Relaxed structures from a DFT study of a Si dangling bond (backed by two Si and one Ge, a centre of the Pb family) near the interface of SiO2 on Si0.75Ge0.25(001) strained to Si

They can include metastable forms and reference structures, such as a clean host or a free molecule. Learned potentials proposed many of the starting structures, and made any amorphous part.

A reaction's end (Ge20H6O69Si113), relaxed in r2SCAN:
208
Lattice="10.8886 0 0 0 10.8886 0 0.5327 0.1803 30.2467" pbc="T T T"
O 2.821 8.202 0.146
O 8.334 2.715 0.245
Si 4.405 4.123 0.628
Si 1.661 7.109 0.588
Si 3.943 9.324 0.622
Si 1.286 1.288 0.7
Si 9.149 9.11 0.743
Si 7.255 1.572 0.755
Si 9.447 3.787 0.831
Si 7.461 7.384 0.756
Si 2.818 5.423 1.841
Si 5.589 8.21 1.937
Si 2.834 0.048 1.96
Si 5.688 2.778 2.044
Si 8.329 5.531 1.965
Si 0.104 8.21 1.962
Si 8.298 10.857 2.089
Si 0.057 2.617 2.17
Si 4.224 1.41 3.317
Si 1.51 4.078 3.314
Si 4.214 6.782 3.253
Si 1.482 9.561 3.336
Si 7.008 4.156 3.391
Si 9.711 6.811 3.372
Si 6.861 9.557 3.403
Si 9.624 1.284 3.511
Si 2.885 8.182 4.647
Si 2.887 2.767 4.704
Ge 5.545 5.453 4.737
Si 8.309 8.194 4.705
Ge 5.519 0.03 4.783
Si 8.323 2.763 4.773
Ge 0.152 5.418 4.758
Ge 0.137 10.828 4.833
Ge 1.532 1.401 6.145
Ge 1.552 6.844 6.121
Ge 6.958 6.844 6.14
Si 4.169 9.507 6.138
Ge 6.945 1.416 6.17
Si 4.205 4.084 6.15
Si 9.674 4.064 6.176
Si 9.626 9.483 6.184
Si 5.564 2.763 7.544
Si 8.316 5.434 7.519
Si 2.887 5.459 7.532
Si 0.133 8.16 7.526
Si 5.563 8.201 7.525
Si 2.858 10.881 7.528
Si 8.31 10.893 7.539
Si 0.141 2.731 7.554
Si 4.202 1.387 8.867
Si 9.654 1.373 8.917
Si 1.532 4.082 8.881
Si 6.963 4.087 8.901
Si 4.225 6.836 8.909
Si 9.67 6.795 8.875
Si 1.494 9.52 8.886
Si 6.941 9.54 8.891
Si 8.325 8.168 10.219
Si 8.313 2.748 10.293
Si 2.904 2.761 10.257
Ge 5.591 5.444 10.297
Ge 11.02 5.406 10.267
Si 2.872 8.209 10.273
Ge 5.546 10.913 10.262
Ge 11.01 10.861 10.299
Ge 1.553 1.396 11.655
Ge 6.904 1.416 11.705
Si 4.232 4.077 11.704
Si 9.673 4.066 11.702
Ge 1.529 6.799 11.665
Ge 7.006 6.837 11.695
Si 9.616 9.473 11.661
Si 4.194 9.571 11.681
Si 11.046 2.71 13.043
Si 10.982 8.114 13.024
Si 5.592 8.239 13.001
Si 8.221 10.811 12.993
Si 2.916 5.449 13.074
Si 8.363 5.434 13.101
Si 2.9 10.953 13.101
Si 5.548 2.782 13.168
Si 9.62 1.264 14.244
Si 1.49 9.476 14.282
Si 1.577 4.038 14.4
Si 4.307 6.875 14.377
Si 7 4.127 14.5
Si 9.664 6.82 14.511
Si 6.882 9.533 14.465
Si 4.225 1.405 14.585
Si 3.117 8.47 15.629
Si 10.934 10.744 15.579
Si 8.355 2.6 15.692
Ge 11.036 5.322 15.798
Ge 5.805 5.734 15.849
Si 8.273 8.21 15.829
Si 3.022 2.947 15.946
Ge 5.519 10.847 15.987
O 1.057 0.946 16.27
H 2.001 7.549 16.35
Si 10.023 3.565 17.009
Si 4.24 4.564 17.053
Si 9.455 9.739 17.094
Si 7.289 1.114 17.165
Si 1.673 6.316 17.289
Si 3.708 9.904 17.345
Si 0.799 2.004 17.464
O 2.285 2.672 17.45
Ge 6.89 7.217 17.519
O 3.069 5.602 17.632
O 8.407 10.89 17.651
O 5.018 3.929 18.331
H 9.588 4.004 18.345
O 10.067 8.944 18.402
O 6.842 1.997 18.468
Si 5.235 8.634 18.547
O 1.088 7.078 18.571
O 11.212 1.177 18.77
Si 6.321 3.387 19.112
O 7.519 4.486 19.155
O 9.544 6.425 19.205
Si 10.604 7.654 19.225
Si 7.957 6.045 19.391
O 5.956 9.846 19.441
O 4.697 7.568 19.71
Si 10.917 1.23 20.356
O 5.835 3.108 20.611
O 9.324 1.178 20.708
O 11.002 8.14 20.71
O 0.661 2.611 20.876
Si 5.633 10.409 20.928
O 4.637 0.79 20.998
O 7.726 6.34 20.984
O 0.692 10.781 20.999
O 3.247 2.976 21.235
Si 4.528 7.685 21.319
Si 4.702 2.339 21.461
O 1.578 4.976 21.605
O 7.023 10.906 21.567
O 3.004 7.286 21.698
Si 10.916 9.454 21.654
Si 8.575 0.275 21.841
Si 1.769 3.357 21.778
O 4.919 9.202 21.755
O 9.337 9.736 21.902
O 5.473 6.666 22.141
Si 6.965 6.119 22.403
Si 2.311 6.086 22.53
O 6.951 4.559 22.861
O 5.191 2.521 22.998
O 0.775 9.177 23.05
O 8.715 1.015 23.264
O 1.495 2.842 23.282
O 3.454 5.262 23.328
O 1.317 6.688 23.647
O 7.618 6.975 23.617
Si 6.177 3.505 23.83
H 1.943 3.254 24.028
Si 0.626 8.041 24.188
O 9.969 7.719 24.425
Si 8.075 1.23 24.724
O 7.183 2.58 24.692
O 5.309 4.369 24.891
Si 3.897 5.138 24.867
Si 8.539 7.219 24.924
O 7.184 10.812 25.133
O 2.72 4.231 25.53
O 4.031 6.595 25.541
O 1.28 8.552 25.558
O 9.309 1.453 25.746
O 8.697 5.819 25.742
O 7.949 8.378 25.902
O 5.43 8.847 25.941
H 2.76 10.564 25.999
Si 6.877 9.572 26.141
O 0.746 2.707 26.389
Si 4.531 7.679 26.638
Si 2.103 9.422 26.645
Si 2.023 3.587 26.838
Si 10.143 2.251 26.87
O 9.342 3.624 27.217
Si 8.957 5.204 27.218
O 3.235 8.418 27.272
O 3.114 2.641 27.559
O 5.287 4.172 27.646
O 6.924 10.205 27.639
O 5.389 6.852 27.748
O 1.627 4.804 27.814
O 1.087 9.982 27.777
O 10.177 6.047 27.909
O 5.366 1.465 27.966
O 10.337 1.206 28.102
O 7.597 5.385 28.065
Si 4.564 2.841 28.241
Si 6.012 5.468 28.324
Si 6.154 0.253 28.711
Si 0.573 5.556 28.777
Si 11.015 10.787 28.797
O 9.911 9.761 29.41
O 1.373 6.76 29.501
O 5.107 10.21 29.529
H 7.712 7.332 29.568
O 7.223 0.955 29.693
O 4.414 3.137 29.83
O 10.911 4.482 29.843
O 5.752 5.39 29.93
H 2.342 2.412 29.957
O 0.953 0.359 30.104

A reaction's end (Ge20H6O69Si113), relaxed in r2SCAN:
208
Lattice="10.8886 0 0 0 10.8886 0 0.5327 0.1803 30.2467" pbc="T T T"
O 8.332 2.71 0.247
O 2.818 8.197 0.15
Si 4.407 4.122 0.633
Si 1.66 7.103 0.594
Si 3.938 9.32 0.625
Si 1.283 1.284 0.708
Si 9.145 9.108 0.737
Si 7.251 1.57 0.762
Si 9.447 3.78 0.833
Si 7.456 7.38 0.751
Si 2.815 5.416 1.844
Si 5.584 8.202 1.936
Si 2.826 0.038 1.965
Si 8.323 5.526 1.96
Si 0.097 8.204 1.96
Si 5.683 2.772 2.05
Si 8.292 10.85 2.09
Si 0.05 2.609 2.177
Si 4.215 1.401 3.319
Si 1.504 4.071 3.316
Si 4.208 6.774 3.255
Si 1.472 9.552 3.339
Si 7.003 4.15 3.393
Si 9.702 6.805 3.369
Si 6.853 9.548 3.403
Si 9.615 1.276 3.514
Si 2.872 8.168 4.649
Si 2.877 2.756 4.706
Ge 5.535 5.443 4.739
Si 8.298 8.183 4.705
Si 8.312 2.752 4.776
Ge 0.14 5.408 4.755
Ge 0.124 10.817 4.836
Ge 5.505 10.905 4.783
Ge 1.52 1.39 6.146
Ge 1.538 6.828 6.124
Ge 6.947 6.835 6.141
Si 4.154 9.493 6.139
Ge 6.928 1.402 6.167
Si 4.193 4.072 6.151
Si 9.664 4.055 6.176
Si 9.611 9.471 6.186
Si 5.548 2.747 7.544
Si 2.869 5.438 7.535
Si 8.304 5.424 7.519
Si 11.005 8.144 7.526
Si 5.543 8.183 7.526
Si 2.839 10.865 7.529
Si 8.287 10.877 7.536
Si 11.016 2.719 7.555
Si 4.183 1.37 8.866
Si 9.63 1.361 8.905
Si 1.517 4.061 8.892
Si 6.949 4.072 8.894
Si 4.205 6.815 8.908
Si 9.656 6.782 8.88
Si 1.474 9.503 8.887
Si 6.918 9.522 8.891
Si 8.297 8.149 10.221
Si 2.883 2.727 10.269
Si 8.301 2.738 10.288
Ge 5.569 5.416 10.29
Ge 11.008 5.395 10.273
Si 2.85 8.185 10.272
Ge 10.971 10.843 10.285
Ge 5.52 10.894 10.261
Ge 1.51 1.357 11.653
Ge 6.883 1.406 11.688
Si 4.217 4.05 11.705
Si 9.659 4.054 11.705
Ge 1.514 6.783 11.68
Ge 6.981 6.806 11.689
Si 4.17 9.547 11.679
Si 9.585 9.462 11.66
Si 11.041 2.707 13.046
Si 10.941 8.101 13.018
Si 5.557 8.198 12.992
Si 8.196 10.821 12.99
Si 2.918 5.426 13.075
Si 8.341 5.416 13.104
Si 2.818 10.873 13.096
Si 5.539 2.75 13.169
Si 9.611 1.26 14.24
Si 1.449 9.389 14.342
Si 1.566 4.042 14.407
Si 4.271 6.874 14.394
Si 6.889 9.482 14.438
Si 4.133 1.379 14.519
Si 6.973 4.122 14.513
Si 9.657 6.793 14.506
Si 10.929 10.751 15.571
Si 8.439 2.68 15.691
Ge 11.133 5.428 15.814
Si 2.881 8.193 15.763
Si 8.29 8.211 15.832
Ge 5.181 10.544 15.788
Si 3.035 2.947 15.94
Ge 5.799 5.747 15.854
O 1.038 0.973 16.245
H 6.181 0.709 16.762
Si 10.112 3.661 17.007
Si 4.25 4.566 17.065
Si 1.877 6.566 17.134
Si 9.483 9.747 17.092
Si 7.53 1.295 17.31
O 2.337 2.626 17.449
Si 3.571 9.774 17.373
Si 0.823 2.027 17.454
Ge 6.905 7.241 17.521
O 3.068 5.56 17.651
O 8.438 10.899 17.683
O 5.089 3.889 18.291
H 9.604 4.036 18.337
O 10.085 8.977 18.405
O 1.152 7.169 18.462
Si 5.221 8.625 18.544
O 7.021 2.08 18.623
O 11.21 1.201 18.753
Si 6.375 3.471 19.165
O 7.554 4.579 19.193
O 9.608 6.469 19.205
Si 10.693 7.684 19.18
Si 8.018 6.131 19.411
O 5.915 9.887 19.39
O 4.747 7.559 19.731
Si 10.945 1.254 20.345
O 5.834 3.217 20.644
O 9.356 1.194 20.709
O 11.101 8.166 20.668
O 0.684 2.642 20.854
Si 5.649 10.441 20.893
O 4.694 0.852 20.979
O 7.778 6.421 21.005
O 0.736 10.812 20.987
O 3.258 2.996 21.257
Si 4.56 7.711 21.335
Si 4.724 2.391 21.474
O 7.064 10.886 21.51
O 1.597 5.004 21.614
Si 10.971 9.468 21.621
O 3.04 7.306 21.715
O 4.926 9.246 21.73
Si 8.608 0.262 21.82
Si 1.775 3.384 21.778
O 9.385 9.731 21.857
O 5.517 6.719 22.176
Si 7.012 6.172 22.419
Si 2.339 6.106 22.54
O 6.992 4.607 22.87
O 5.224 2.557 23.008
O 0.806 9.193 23.031
O 8.718 0.981 23.256
O 1.478 2.861 23.275
O 3.48 5.275 23.336
O 7.67 7.02 23.632
O 1.346 6.711 23.655
Si 6.218 3.543 23.831
H 1.927 3.261 24.028
Si 0.668 8.076 24.187
O 10.017 7.758 24.469
Si 8.09 1.233 24.714
O 7.227 2.603 24.673
O 5.347 4.398 24.897
Si 3.921 5.146 24.875
Si 8.581 7.253 24.947
O 7.181 10.834 25.144
O 2.751 4.226 25.533
O 1.351 8.607 25.534
O 4.036 6.6 25.557
O 9.329 1.452 25.731
O 8.72 5.844 25.752
O 7.981 8.409 25.921
O 5.452 8.844 25.941
Si 6.889 9.586 26.149
H 2.81 10.611 26.061
O 0.759 2.71 26.374
Si 4.548 7.685 26.647
Si 2.142 9.452 26.661
Si 2.033 3.59 26.834
Si 10.157 2.253 26.857
O 9.357 3.627 27.203
Si 8.966 5.206 27.221
O 3.261 8.435 27.288
O 3.109 2.64 27.572
O 5.28 4.174 27.65
O 6.924 10.211 27.649
O 1.622 4.808 27.803
O 5.404 6.855 27.756
O 1.096 9.979 27.782
O 10.174 6.046 27.931
O 5.362 1.467 27.969
O 10.349 1.209 28.09
O 7.599 5.369 28.06
Si 4.561 2.841 28.247
Si 6.016 5.465 28.327
Si 6.148 0.255 28.718
Si 0.577 5.548 28.783
Si 11.018 10.789 28.794
O 9.911 9.766 29.405
O 1.379 6.75 29.506
O 5.101 10.213 29.534
H 7.706 7.328 29.563
O 7.216 0.957 29.7
O 4.416 3.134 29.837
O 10.922 4.467 29.847
O 5.759 5.384 29.934
H 2.346 2.413 29.974
O 0.95 0.362 30.104

A reaction's end (Ge20H6O69Si113), relaxed in r2SCAN:
208
Lattice="10.8886 0 0 0 10.8886 0 0.5327 0.1803 30.2467" pbc="T T T"
O 2.818 8.199 0.149
O 8.33 2.713 0.248
Si 4.405 4.121 0.63
Si 1.658 7.105 0.589
Si 3.939 9.321 0.624
Si 1.285 1.284 0.706
Si 9.145 9.109 0.741
Si 7.251 1.57 0.759
Si 9.445 3.785 0.832
Si 7.457 7.381 0.756
Si 2.815 5.42 1.842
Si 5.585 8.207 1.938
Si 2.83 0.042 1.966
Si 5.684 2.775 2.048
Si 8.325 5.528 1.966
Si 0.099 8.208 1.961
Si 8.294 10.854 2.091
Si 0.052 2.614 2.173
Si 4.22 1.405 3.321
Si 1.508 4.074 3.316
Si 4.209 6.777 3.255
Si 1.474 9.555 3.339
Si 7.004 4.152 3.394
Si 9.707 6.809 3.373
Si 6.857 9.553 3.405
Si 9.618 1.281 3.513
Si 2.875 8.173 4.65
Si 2.883 2.762 4.707
Ge 5.539 5.448 4.741
Si 8.303 8.189 4.708
Si 8.317 2.758 4.777
Ge 0.147 5.413 4.758
Ge 0.13 10.823 4.836
Ge 5.514 10.913 4.787
Ge 1.526 1.397 6.147
Ge 1.547 6.832 6.13
Ge 6.951 6.84 6.142
Si 4.158 9.502 6.136
Ge 6.939 1.41 6.175
Si 4.2 4.076 6.156
Si 9.669 4.06 6.177
Si 9.619 9.477 6.188
Si 2.879 5.442 7.543
Si 8.31 5.429 7.52
Si 5.545 8.193 7.521
Si 11.014 8.153 7.529
Si 2.851 10.876 7.53
Si 8.303 10.886 7.545
Si 0.135 2.727 7.556
Si 5.558 2.757 7.552
Si 4.192 1.38 8.874
Si 9.649 1.372 8.917
Si 1.524 4.063 8.9
Si 6.96 4.082 8.905
Si 4.218 6.825 8.911
Si 9.662 6.789 8.878
Si 1.488 9.513 8.887
Si 6.918 9.534 8.884
Si 8.289 8.155 10.205
Si 2.896 2.737 10.283
Si 8.311 2.744 10.298
Ge 5.586 5.437 10.301
Ge 11.011 5.4 10.272
Si 2.862 8.197 10.273
Ge 5.536 10.909 10.269
Ge 11.007 10.86 10.297
Si 9.568 9.489 11.621
Ge 1.549 1.36 11.697
Ge 6.892 1.421 11.707
Si 4.228 4.073 11.71
Si 9.673 4.057 11.711
Ge 1.526 6.791 11.672
Ge 7 6.824 11.708
Si 4.199 9.54 11.681
Si 10.889 8.088 12.958
Si 5.595 8.232 13.018
Si 8.209 10.822 12.996
Si 11.057 2.717 13.063
Si 2.916 5.439 13.086
Si 8.359 5.423 13.114
Si 2.94 10.909 13.138
Si 5.548 2.783 13.18
Si 9.588 1.306 14.241
Si 1.302 9.558 14.167
Si 1.58 4.05 14.426
Si 4.312 6.866 14.383
Si 6.996 4.129 14.526
Si 9.667 6.799 14.522
Si 6.888 9.534 14.472
Si 4.243 1.398 14.607
H 1.814 8.374 15.097
Si 10.866 10.787 15.592
Si 8.39 2.654 15.734
Ge 11.152 5.439 15.834
Si 8.273 8.2 15.826
Ge 5.795 5.728 15.88
Si 3.046 2.943 15.953
Si 3.158 8.117 15.997
Ge 5.558 10.858 16.001
O 1.035 0.945 16.266
Si 10.1 3.652 16.997
Si 4.243 4.545 17.104
Si 9.437 9.73 17.104
Si 7.318 1.137 17.18
Si 1.896 6.53 17.212
Si 3.718 9.913 17.309
Si 0.815 2.022 17.458
O 2.334 2.607 17.452
Ge 6.901 7.222 17.537
O 3.051 5.495 17.736
O 8.407 10.886 17.662
O 5.072 3.898 18.339
H 9.655 4.03 18.348
O 10.075 8.96 18.402
O 6.894 1.991 18.507
O 1.143 7.155 18.507
Si 5.234 8.649 18.548
O 11.195 1.202 18.756
Si 6.375 3.388 19.135
O 7.566 4.495 19.163
O 9.593 6.437 19.188
Si 10.663 7.664 19.192
Si 8.011 6.054 19.395
O 5.952 9.865 19.432
O 4.682 7.589 19.703
Si 10.931 1.243 20.348
O 5.88 3.12 20.634
O 9.343 1.196 20.721
O 11.043 8.145 20.687
O 0.692 2.617 20.865
Si 5.646 10.421 20.927
O 4.657 0.807 21.006
O 7.777 6.346 20.989
O 0.71 10.789 20.978
O 3.278 3 21.227
Si 4.54 7.695 21.316
Si 4.728 2.357 21.467
O 1.594 4.985 21.613
Si 10.939 9.456 21.629
O 7.044 10.907 21.556
O 3.022 7.297 21.713
Si 8.595 0.273 21.837
Si 1.795 3.366 21.769
O 4.938 9.211 21.753
O 9.359 9.735 21.877
O 5.5 6.67 22.112
Si 6.991 6.13 22.395
Si 2.326 6.094 22.537
O 6.973 4.573 22.867
O 5.203 2.538 23.008
O 0.787 9.182 23.033
O 8.727 0.994 23.271
O 1.525 2.838 23.27
O 3.473 5.272 23.335
O 7.628 6.992 23.615
O 1.329 6.697 23.652
Si 6.196 3.52 23.834
H 1.977 3.245 24.017
Si 0.637 8.056 24.179
O 9.981 7.735 24.428
Si 8.083 1.229 24.724
O 7.205 2.589 24.686
O 5.33 4.383 24.898
Si 3.911 5.141 24.874
Si 8.55 7.233 24.922
O 7.178 10.822 25.14
O 2.737 4.227 25.533
O 1.294 8.578 25.545
O 4.032 6.596 25.553
O 8.705 5.831 25.739
O 9.314 1.449 25.751
O 7.957 8.389 25.902
O 5.434 8.847 25.947
H 2.771 10.583 26.016
Si 6.878 9.577 26.144
O 0.748 2.709 26.383
Si 4.531 7.683 26.646
Si 2.11 9.436 26.646
Si 2.026 3.588 26.835
Si 10.146 2.254 26.868
O 9.346 3.63 27.21
Si 8.957 5.209 27.213
O 3.235 8.427 27.276
O 3.108 2.64 27.567
O 5.279 4.174 27.65
O 6.923 10.205 27.645
O 1.621 4.805 27.809
O 5.385 6.856 27.76
O 1.086 9.986 27.776
O 10.172 6.049 27.915
O 5.362 1.466 27.968
O 10.343 1.215 28.106
O 7.592 5.384 28.056
Si 4.559 2.84 28.245
Si 6.009 5.469 28.325
Si 6.149 0.253 28.714
Si 0.57 5.554 28.776
Si 11.014 10.791 28.797
O 9.908 9.766 29.409
O 1.372 6.756 29.503
O 5.102 10.212 29.533
H 7.708 7.328 29.568
O 7.217 0.955 29.697
O 4.412 3.134 29.834
O 10.91 4.478 29.843
O 5.757 5.385 29.933
H 2.344 2.411 29.967
O 0.953 0.357 30.107

A reaction's end (Ge20H6O69Si113), relaxed in r2SCAN:
208
Lattice="10.8886 0 0 0 10.8886 0 0.5327 0.1803 30.2467" pbc="T T T"
O 2.819 8.202 0.149
O 8.332 2.715 0.246
Si 4.406 4.122 0.632
Si 1.659 7.108 0.589
Si 3.94 9.324 0.624
Si 1.286 1.286 0.706
Si 9.148 9.111 0.742
Si 7.253 1.572 0.758
Si 9.447 3.786 0.831
Si 7.458 7.384 0.756
Si 2.816 5.422 1.841
Si 5.586 8.209 1.938
Si 2.831 0.045 1.966
Si 5.686 2.777 2.048
Si 8.327 5.53 1.964
Si 0.101 8.21 1.962
Si 8.295 10.856 2.09
Si 0.052 2.615 2.173
Si 4.22 1.411 3.319
Si 1.507 4.078 3.314
Si 4.209 6.781 3.255
Si 1.476 9.559 3.34
Si 7.005 4.156 3.393
Si 9.706 6.812 3.372
Si 6.857 9.556 3.404
Si 9.618 1.284 3.514
Si 2.881 2.766 4.706
Ge 5.539 5.452 4.74
Si 2.877 8.177 4.65
Si 8.303 8.193 4.707
Ge 5.514 0.03 4.783
Si 8.317 2.761 4.776
Ge 0.146 5.417 4.756
Ge 0.13 10.826 4.837
Ge 1.524 1.402 6.147
Ge 1.543 6.838 6.128
Ge 6.951 6.845 6.141
Si 4.16 9.51 6.134
Ge 6.939 1.413 6.174
Si 4.198 4.082 6.152
Si 9.668 4.065 6.175
Si 9.619 9.48 6.189
Si 5.555 2.76 7.546
Si 2.877 5.449 7.538
Si 8.311 5.436 7.519
Si 5.552 8.206 7.52
Si 11.012 8.156 7.532
Si 2.847 10.878 7.528
Si 8.302 10.889 7.545
Si 11.019 2.731 7.555
Si 4.191 1.383 8.867
Si 9.646 1.373 8.919
Si 1.517 4.072 8.892
Si 6.958 4.087 8.895
Si 4.211 6.844 8.897
Si 9.66 6.793 8.885
Si 1.485 9.519 8.89
Si 6.929 9.534 8.895
Si 8.308 8.164 10.229
Si 2.887 2.74 10.266
Si 8.306 2.75 10.294
Ge 11.012 5.406 10.277
Ge 5.589 5.462 10.27
Si 2.856 8.2 10.276
Ge 5.532 10.91 10.262
Ge 10.998 10.859 10.302
Ge 1.543 1.37 11.687
Ge 6.886 1.419 11.699
Si 4.206 4.117 11.656
Si 9.668 4.058 11.71
Ge 1.51 6.806 11.682
Ge 6.993 6.825 11.705
Si 4.198 9.549 11.679
Si 9.597 9.479 11.663
Si 10.945 8.114 13.033
Si 5.569 8.212 13.016
Si 8.213 10.831 12.998
Si 11.045 2.711 13.061
Si 5.536 2.848 13.103
Si 8.351 5.421 13.11
Si 2.918 5.456 13.075
Si 2.85 10.845 13.124
Si 9.614 1.268 14.258
Si 4.051 1.552 14.431
Si 1.558 4.07 14.403
Si 4.271 6.89 14.409
Si 1.461 9.383 14.372
Si 6.919 9.484 14.444
Si 6.982 4.126 14.515
Si 9.668 6.787 14.519
H 5.34 1.026 15.159
Si 10.931 10.745 15.586
Si 8.371 2.621 15.709
Ge 11.121 5.418 15.842
Si 2.909 8.213 15.798
Si 8.303 8.198 15.843
Ge 5.801 5.747 15.852
Si 3.004 3.007 15.976
Ge 5.665 10.595 16.193
O 1.055 0.956 16.261
Si 10.063 3.628 16.989
Si 4.248 4.602 17.096
Si 1.868 6.589 17.145
Si 9.486 9.74 17.117
Si 7.364 1.125 17.219
Si 3.68 9.85 17.306
Si 0.792 2.019 17.455
O 2.292 2.661 17.459
Ge 6.907 7.217 17.541
O 3.068 5.596 17.667
O 8.475 10.907 17.706
O 5.051 3.933 18.341
H 9.612 4.007 18.337
O 10.069 8.951 18.427
O 6.875 2.006 18.5
O 1.143 7.167 18.483
Si 5.236 8.642 18.56
O 11.206 1.191 18.76
Si 6.353 3.404 19.132
O 7.554 4.497 19.17
O 9.603 6.42 19.193
Si 10.671 7.651 19.195
Si 8.018 6.052 19.398
O 5.96 9.855 19.444
O 4.683 7.581 19.709
Si 10.933 1.227 20.351
O 5.86 3.122 20.627
O 9.344 1.176 20.719
O 11.057 8.122 20.693
O 0.685 2.602 20.877
Si 5.65 10.412 20.938
O 4.662 0.799 21.011
O 7.781 6.349 20.991
O 0.713 10.772 20.977
O 3.268 2.983 21.232
Si 4.538 7.686 21.323
Si 4.722 2.35 21.469
O 1.591 4.972 21.622
Si 10.945 9.438 21.628
O 7.047 10.893 21.571
O 3.022 7.285 21.717
Si 8.602 0.254 21.841
Si 1.788 3.353 21.779
O 4.935 9.202 21.759
O 9.363 9.714 21.872
O 5.503 6.663 22.116
Si 6.995 6.127 22.397
Si 2.326 6.082 22.543
O 6.978 4.568 22.862
O 5.205 2.535 23.007
O 0.791 9.171 23.036
O 8.743 0.975 23.274
O 1.524 2.826 23.282
O 3.476 5.262 23.337
O 7.63 6.987 23.618
O 1.333 6.687 23.659
Si 6.203 3.514 23.83
H 1.972 3.24 24.027
Si 0.64 8.046 24.184
O 9.984 7.726 24.431
Si 8.092 1.221 24.723
O 7.214 2.581 24.676
O 5.339 4.377 24.897
Si 3.918 5.134 24.875
Si 8.552 7.227 24.926
O 7.184 10.817 25.141
O 2.745 4.221 25.536
O 1.296 8.569 25.549
O 4.041 6.59 25.552
O 8.704 5.826 25.743
O 9.319 1.445 25.753
O 7.961 8.385 25.905
O 5.438 8.844 25.946
H 2.774 10.576 26.014
Si 6.882 9.573 26.145
O 0.752 2.709 26.385
Si 4.537 7.679 26.645
Si 2.113 9.43 26.647
Si 2.03 3.586 26.838
Si 10.151 2.252 26.87
O 9.348 3.625 27.214
Si 8.959 5.204 27.217
O 3.24 8.421 27.276
O 3.11 2.638 27.573
O 6.926 10.203 27.646
O 5.282 4.173 27.651
O 1.626 4.807 27.809
O 5.393 6.855 27.759
O 1.091 9.982 27.778
O 10.175 6.047 27.916
O 5.367 1.465 27.968
O 10.348 1.213 28.107
O 7.596 5.379 28.062
Si 4.563 2.839 28.247
Si 6.013 5.467 28.327
Si 6.153 0.252 28.714
Si 0.574 5.554 28.777
Si 11.02 10.788 28.798
O 9.912 9.765 29.41
O 1.374 6.758 29.503
O 5.104 10.213 29.533
H 7.708 7.331 29.567
O 7.221 0.955 29.697
O 4.418 3.133 29.837
O 10.915 4.478 29.844
O 5.758 5.386 29.935
H 2.344 2.414 29.968
O 0.958 0.355 30.107
